Relaxed crystal structures

MnBe (P4/mmm), no spin, relaxed in r2SCAN:
{"group": "P4/mmm", "cell": {"a": 2.274, "c": 3.603}, "sites": [["Mn", "1a", 0, 0, 0], ["Be", "1d", 0.5, 0.5, 0.5]]}

VMn (Pm-3m), relaxed in OFR2:
{"group": "Pm-3m", "cell": {"a": 2.844}, "sites": [["V", "1a", 0, 0, 0], ["Mn", "1b", 0.5, 0.5, 0.5]]}

MnSi (P4/mmm), relaxed in r2SCAN:
{"group": "P4/mmm", "cell": {"a": 2.579, "c": 3.552}, "sites": [["Mn", "1a", 0, 0, 0], ["Si", "1d", 0.5, 0.5, 0.5]]}
